Relaxed structures from a DFT study of Rh(C2H4)2Cp adsorbed on Rh(111)

They can include metastable forms and reference structures, such as a clean host or a free molecule. Learned potentials proposed many of the starting structures, and made any amorphous part.

A slab (C9H13Rh101), relaxed in rev-vdW-DF2 with the first 50 atoms held:
123
Lattice="13.4753 0 0 -6.7377 11.67 0 0 0 27.5" pbc="T T F"
Rh 0 1.556 6
Rh 2.695 1.556 6
Rh 5.39 1.556 6
Rh 8.085 1.556 6
Rh 10.78 1.556 6
Rh -1.347 3.89 6
Rh 1.348 3.89 6
Rh 4.043 3.89 6
Rh 6.738 3.89 6
Rh 9.433 3.89 6
Rh -2.695 6.224 6
Rh 0 6.224 6
Rh 2.695 6.224 6
Rh 5.39 6.224 6
Rh 8.085 6.224 6
Rh -4.043 8.558 6
Rh -1.347 8.558 6
Rh 1.348 8.558 6
Rh 4.043 8.558 6
Rh 6.738 8.558 6
Rh -5.39 10.892 6
Rh -2.695 10.892 6
Rh 0 10.892 6
Rh 2.695 10.892 6
Rh 5.39 10.892 6
Rh 1.348 0.778 8.2
Rh 4.043 0.778 8.2
Rh 6.738 0.778 8.2
Rh 9.433 0.778 8.2
Rh 12.128 0.778 8.2
Rh 0 3.112 8.2
Rh 2.695 3.112 8.2
Rh 5.39 3.112 8.2
Rh 8.085 3.112 8.2
Rh 10.78 3.112 8.2
Rh -1.347 5.446 8.2
Rh 1.348 5.446 8.2
Rh 4.043 5.446 8.2
Rh 6.738 5.446 8.2
Rh 9.433 5.446 8.2
Rh -2.695 7.78 8.2
Rh 0 7.78 8.2
Rh 2.695 7.78 8.2
Rh 5.39 7.78 8.2
Rh 8.085 7.78 8.2
Rh -4.043 10.114 8.2
Rh -1.347 10.114 8.2
Rh 1.348 10.114 8.2
Rh 4.043 10.114 8.2
Rh 6.738 10.114 8.2
Rh 0 0.001 10.357
Rh -1.348 2.335 10.356
Rh 1.347 2.335 10.357
Rh 4.045 2.331 10.359
Rh 6.738 2.33 10.356
Rh 9.432 2.331 10.358
Rh -2.693 4.671 10.357
Rh 0.001 4.677 10.358
Rh 2.695 4.67 10.358
Rh 5.39 4.668 10.36
Rh 8.086 4.668 10.358
Rh -4.039 7.004 10.355
Rh -1.348 7.013 10.379
Rh 1.346 7.012 10.37
Rh 4.039 7.004 10.358
Rh 6.737 7.003 10.36
Rh -5.386 9.336 10.359
Rh -2.68 9.327 10.377
Rh -0.003 9.332 10.378
Rh 2.687 9.334 10.364
Rh 5.388 9.336 10.358
Rh -4.033 11.665 10.363
Rh -1.337 11.66 10.372
Rh 1.33 11.66 10.386
Rh 4.036 11.666 10.358
Rh 0.003 1.555 12.529
Rh 2.692 1.561 12.529
Rh 5.391 1.583 12.521
Rh 8.094 1.585 12.53
Rh 10.789 1.562 12.528
Rh -1.348 3.881 12.529
Rh 1.351 3.885 12.53
Rh 4.043 3.889 12.531
Rh 6.74 3.896 12.529
Rh 9.436 3.891 12.531
Rh -2.712 6.208 12.528
Rh 0.001 6.183 12.515
Rh 2.709 6.213 12.527
Rh 5.394 6.223 12.528
Rh 8.082 6.221 12.529
Rh -4.067 8.546 12.522
Rh 4.057 8.553 12.526
Rh 6.738 8.559 12.529
Rh -5.393 10.894 12.528
Rh -2.727 10.913 12.509
Rh 2.736 10.915 12.515
Rh 5.399 10.893 12.529
Rh 1.368 8.549 12.583
Rh -1.366 8.543 12.671
Rh 0.02 10.921 12.68
C 0.875 8.855 14.69
C 0.665 10.315 14.715
C -0.463 8.229 14.79
C -1.487 9.27 14.771
C -0.775 10.559 14.852
H -0.631 7.174 15.01
H 1.439 11.017 15.03
H 1.777 8.388 15.098
H -2.529 9.141 15.067
H -1.248 11.514 15.074
Rh -0.256 9.42 16.748
H 1.139 7.179 17.243
H -1.653 11.609 17.437
H -1.335 7.155 17.692
H 0.837 11.632 17.81
C 0.696 7.907 17.93
C -1.18 10.831 18.041
C -0.692 7.902 18.165
C 0.22 10.839 18.244
H 1.388 8.325 18.663
H -1.843 10.362 18.771
H -1.086 8.315 19.097
H 0.641 10.381 19.142

A slab (C9H13Rh101), relaxed in rev-vdW-DF2 with the first 50 atoms held:
123
Lattice="13.4753 0 0 -6.7377 11.67 0 0 0 27.5" pbc="T T F"
Rh 0 1.556 6
Rh 2.695 1.556 6
Rh 5.39 1.556 6
Rh 8.085 1.556 6
Rh 10.78 1.556 6
Rh -1.347 3.89 6
Rh 1.348 3.89 6
Rh 4.043 3.89 6
Rh 6.738 3.89 6
Rh 9.433 3.89 6
Rh -2.695 6.224 6
Rh 0 6.224 6
Rh 2.695 6.224 6
Rh 5.39 6.224 6
Rh 8.085 6.224 6
Rh -4.043 8.558 6
Rh -1.347 8.558 6
Rh 1.348 8.558 6
Rh 4.043 8.558 6
Rh 6.738 8.558 6
Rh -5.39 10.892 6
Rh -2.695 10.892 6
Rh 0 10.892 6
Rh 2.695 10.892 6
Rh 5.39 10.892 6
Rh 1.348 0.778 8.2
Rh 4.043 0.778 8.2
Rh 6.738 0.778 8.2
Rh 9.433 0.778 8.2
Rh 12.128 0.778 8.2
Rh 0 3.112 8.2
Rh 2.695 3.112 8.2
Rh 5.39 3.112 8.2
Rh 8.085 3.112 8.2
Rh 10.78 3.112 8.2
Rh -1.347 5.446 8.2
Rh 1.348 5.446 8.2
Rh 4.043 5.446 8.2
Rh 6.738 5.446 8.2
Rh 9.433 5.446 8.2
Rh -2.695 7.78 8.2
Rh 0 7.78 8.2
Rh 2.695 7.78 8.2
Rh 5.39 7.78 8.2
Rh 8.085 7.78 8.2
Rh -4.043 10.114 8.2
Rh -1.347 10.114 8.2
Rh 1.348 10.114 8.2
Rh 4.043 10.114 8.2
Rh 6.738 10.114 8.2
Rh 0 0.009 10.358
Rh 2.694 0.003 10.359
Rh 5.389 0.001 10.36
Rh 8.085 0 10.358
Rh 10.781 0.003 10.357
Rh -1.347 2.347 10.379
Rh 1.346 2.344 10.37
Rh 4.038 2.337 10.357
Rh 6.737 2.335 10.36
Rh 9.436 2.336 10.356
Rh -2.678 4.659 10.379
Rh 0.002 4.666 10.376
Rh 2.687 4.665 10.368
Rh 5.387 4.668 10.359
Rh 8.089 4.668 10.359
Rh -4.035 6.998 10.362
Rh -1.331 6.991 10.378
Rh 1.335 6.995 10.38
Rh 4.035 6.998 10.358
Rh 6.736 7.003 10.357
Rh -5.391 9.337 10.357
Rh -2.693 9.333 10.359
Rh 0 9.332 10.356
Rh 2.693 9.334 10.357
Rh 5.389 9.337 10.357
Rh -0.001 1.514 12.514
Rh 2.706 1.547 12.527
Rh 10.76 1.539 12.528
Rh 5.392 1.555 12.528
Rh 8.08 1.553 12.529
Rh 4.056 3.885 12.527
Rh 6.735 3.891 12.53
Rh 9.406 3.877 12.523
Rh -2.735 6.247 12.51
Rh 2.732 6.247 12.513
Rh 5.395 6.225 12.529
Rh 8.078 6.226 12.528
Rh -4.048 8.564 12.528
Rh -1.349 8.588 12.523
Rh 1.353 8.585 12.528
Rh 4.049 8.564 12.528
Rh 6.739 8.558 12.528
Rh -5.389 10.888 12.53
Rh -2.697 10.894 12.53
Rh 0 10.899 12.53
Rh 2.696 10.892 12.531
Rh 5.388 10.884 12.529
Rh 1.364 3.881 12.585
Rh -1.374 3.875 12.678
Rh 0.001 6.254 12.682
C 0.896 4.171 14.676
C -1.466 4.645 14.749
C -0.458 3.582 14.796
C 0.695 5.637 14.767
C -0.746 5.929 14.754
H -0.656 2.534 15.021
H 1.483 6.35 15.014
H 1.779 3.682 15.104
H -2.5 4.544 15.08
H -1.202 6.867 15.069
Rh -0.134 4.77 16.728
H -0.06 7.388 17.282
H -0.223 2.177 17.389
H 11.167 3.55 17.721
H 2.032 6.045 17.655
C -0.076 6.518 17.946
C -0.2 3.077 18.011
C 1.096 5.757 18.141
C -1.368 3.847 18.192
H -0.862 6.539 18.702
H 0.594 3.09 18.76
H -1.484 4.46 19.089
H 1.222 5.18 19.061

A slab (C9H13Rh101), relaxed in rev-vdW-DF2 with the first 50 atoms held:
123
Lattice="13.4753 0 0 -6.7377 11.67 0 0 0 27.5" pbc="T T F"
Rh 0 1.556 6
Rh 2.695 1.556 6
Rh 5.39 1.556 6
Rh 8.085 1.556 6
Rh 10.78 1.556 6
Rh -1.347 3.89 6
Rh 1.348 3.89 6
Rh 4.043 3.89 6
Rh 6.738 3.89 6
Rh 9.433 3.89 6
Rh -2.695 6.224 6
Rh 0 6.224 6
Rh 2.695 6.224 6
Rh 5.39 6.224 6
Rh 8.085 6.224 6
Rh -4.043 8.558 6
Rh -1.347 8.558 6
Rh 1.348 8.558 6
Rh 4.043 8.558 6
Rh 6.738 8.558 6
Rh -5.39 10.892 6
Rh -2.695 10.892 6
Rh 0 10.892 6
Rh 2.695 10.892 6
Rh 5.39 10.892 6
Rh 1.348 0.778 8.2
Rh 4.043 0.778 8.2
Rh 6.738 0.778 8.2
Rh 9.433 0.778 8.2
Rh 12.128 0.778 8.2
Rh 0 3.112 8.2
Rh 2.695 3.112 8.2
Rh 5.39 3.112 8.2
Rh 8.085 3.112 8.2
Rh 10.78 3.112 8.2
Rh -1.347 5.446 8.2
Rh 1.348 5.446 8.2
Rh 4.043 5.446 8.2
Rh 6.738 5.446 8.2
Rh 9.433 5.446 8.2
Rh -2.695 7.78 8.2
Rh 0 7.78 8.2
Rh 2.695 7.78 8.2
Rh 5.39 7.78 8.2
Rh 8.085 7.78 8.2
Rh -4.043 10.114 8.2
Rh -1.347 10.114 8.2
Rh 1.348 10.114 8.2
Rh 4.043 10.114 8.2
Rh 6.738 10.114 8.2
Rh 2.695 -0.001 10.357
Rh 1.347 2.333 10.356
Rh 4.042 2.333 10.356
Rh 6.739 2.33 10.36
Rh 9.432 2.329 10.357
Rh 12.126 2.33 10.358
Rh -2.694 4.667 10.359
Rh 0.002 4.671 10.357
Rh 2.696 4.678 10.36
Rh 5.39 4.671 10.358
Rh 8.085 4.667 10.36
Rh -4.043 7.001 10.359
Rh -1.345 7.004 10.356
Rh 1.348 7.022 10.38
Rh 4.041 7.02 10.378
Rh 6.734 7.004 10.356
Rh -2.692 9.335 10.359
Rh 0.013 9.329 10.378
Rh 2.697 9.339 10.376
Rh 5.378 9.33 10.38
Rh 8.083 9.335 10.358
Rh -1.341 11.665 10.36
Rh 1.356 11.663 10.368
Rh 4.034 11.664 10.37
Rh 6.73 11.665 10.359
Rh 0.006 1.558 12.529
Rh 2.697 1.554 12.528
Rh 5.388 1.556 12.529
Rh 8.086 1.567 12.527
Rh 10.785 1.569 12.529
Rh -1.346 3.884 12.53
Rh 1.346 3.879 12.528
Rh 4.046 3.88 12.528
Rh 6.74 3.885 12.529
Rh 9.435 3.889 12.528
Rh -2.699 6.217 12.53
Rh -0.024 6.2 12.525
Rh 2.695 6.173 12.509
Rh 5.414 6.204 12.521
Rh 8.092 6.218 12.529
Rh -1.369 8.544 12.527
Rh 6.762 8.548 12.526
Rh -4.041 8.556 12.531
Rh -5.381 10.892 12.53
Rh -2.7 10.892 12.529
Rh -0.032 10.91 12.513
Rh 5.427 10.913 12.514
Rh 2.697 10.908 12.592
Rh 1.323 8.538 12.68
Rh 4.07 8.541 12.678
C 1.967 8.055 14.747
C 3.439 8.056 14.743
C 2.698 10.348 14.679
C 1.52 9.455 14.784
C 3.877 9.455 14.785
H 0.511 9.793 15.02
H 4.885 9.794 15.023
H 1.374 7.198 15.067
H 4.035 7.203 15.07
H 2.698 11.359 15.106
Rh 2.684 9.149 16.727
H 0.302 8.062 17.269
H 5.049 10.204 17.412
H 0.584 10.533 17.649
H 4.74 7.721 17.706
C 1.085 8.43 17.939
C 4.23 9.818 18.025
C 1.252 9.817 18.137
C 4.055 8.427 18.185
H 1.41 7.712 18.694
H 3.867 10.513 18.785
H 3.555 8.038 19.075
H 1.711 10.182 19.059

A slab (C9H13Rh101), relaxed in rev-vdW-DF2 with the first 50 atoms held:
123
Lattice="13.4753 0 0 -6.7377 11.67 0 0 0 27.5" pbc="T T F"
Rh 0 1.556 6
Rh 2.695 1.556 6
Rh 5.39 1.556 6
Rh 8.085 1.556 6
Rh 10.78 1.556 6
Rh -1.347 3.89 6
Rh 1.348 3.89 6
Rh 4.043 3.89 6
Rh 6.738 3.89 6
Rh 9.433 3.89 6
Rh -2.695 6.224 6
Rh 0 6.224 6
Rh 2.695 6.224 6
Rh 5.39 6.224 6
Rh 8.085 6.224 6
Rh -4.043 8.558 6
Rh -1.347 8.558 6
Rh 1.348 8.558 6
Rh 4.043 8.558 6
Rh 6.738 8.558 6
Rh -5.39 10.892 6
Rh -2.695 10.892 6
Rh 0 10.892 6
Rh 2.695 10.892 6
Rh 5.39 10.892 6
Rh 1.348 0.778 8.2
Rh 4.043 0.778 8.2
Rh 6.738 0.778 8.2
Rh 9.433 0.778 8.2
Rh 12.128 0.778 8.2
Rh 0 3.112 8.2
Rh 2.695 3.112 8.2
Rh 5.39 3.112 8.2
Rh 8.085 3.112 8.2
Rh 10.78 3.112 8.2
Rh -1.347 5.446 8.2
Rh 1.348 5.446 8.2
Rh 4.043 5.446 8.2
Rh 6.738 5.446 8.2
Rh 9.433 5.446 8.2
Rh -2.695 7.78 8.2
Rh 0 7.78 8.2
Rh 2.695 7.78 8.2
Rh 5.39 7.78 8.2
Rh 8.085 7.78 8.2
Rh -4.043 10.114 8.2
Rh -1.347 10.114 8.2
Rh 1.348 10.114 8.2
Rh 4.043 10.114 8.2
Rh 6.738 10.114 8.2
Rh 2.695 0 10.357
Rh 5.395 0 10.359
Rh 10.776 0.004 10.378
Rh 1.342 2.33 10.358
Rh 4.043 2.334 10.357
Rh 6.747 2.329 10.363
Rh 9.446 2.326 10.375
Rh 12.115 2.328 10.38
Rh -0.001 4.664 10.358
Rh 2.695 4.668 10.356
Rh 5.39 4.667 10.357
Rh 8.088 4.664 10.359
Rh 10.781 4.664 10.356
Rh -4.043 7.002 10.36
Rh -1.346 7.001 10.358
Rh 1.35 7.005 10.358
Rh 4.043 7.009 10.358
Rh 6.738 7.002 10.357
Rh -2.695 9.336 10.36
Rh 0.004 9.337 10.355
Rh 5.389 9.346 10.367
Rh 8.083 9.337 10.357
Rh 2.694 9.351 10.381
Rh 1.361 11.664 10.374
Rh 6.728 11.666 10.368
Rh 0.04 1.577 12.514
Rh 2.703 1.556 12.529
Rh 5.387 1.556 12.529
Rh 8.055 1.573 12.507
Rh -1.342 3.912 12.529
Rh 1.356 3.894 12.528
Rh 4.046 3.888 12.529
Rh 6.736 3.892 12.529
Rh 9.434 3.914 12.523
Rh -2.692 6.228 12.529
Rh 0.002 6.222 12.531
Rh 2.696 6.214 12.528
Rh 5.394 6.216 12.529
Rh 8.087 6.221 12.53
Rh 1.331 8.54 12.528
Rh 4.044 8.512 12.514
Rh 6.753 8.543 12.525
Rh -4.038 8.555 12.529
Rh -1.349 8.553 12.529
Rh -5.37 10.885 12.525
Rh -2.692 10.892 12.53
Rh -0.021 10.878 12.522
Rh 5.419 10.875 12.563
Rh 10.79 1.571 12.687
Rh 2.684 10.873 12.677
C 11.467 0.989 14.739
C 3.542 10.581 14.741
C 10.04 1.28 14.787
C 4.88 11.195 14.817
C 2.57 11.668 14.808
H 12.256 1.685 15.026
H 3.344 9.541 15
H 5.818 10.662 14.995
H 9.599 2.227 15.092
H 1.521 11.573 15.086
Rh 10.643 0.019 16.757
H 5.67 9.721 17.223
H 8.867 1.89 17.504
H 13.153 0.425 17.614
H 1.501 11.148 17.831
C 5.111 10.369 17.903
C 12.262 0.035 18.116
C 9.502 1.231 18.102
C 2.416 11.549 18.276
H 4.548 9.835 18.67
H 10.132 1.743 18.832
H 12.02 0.536 19.057
H 2.773 11.002 19.151
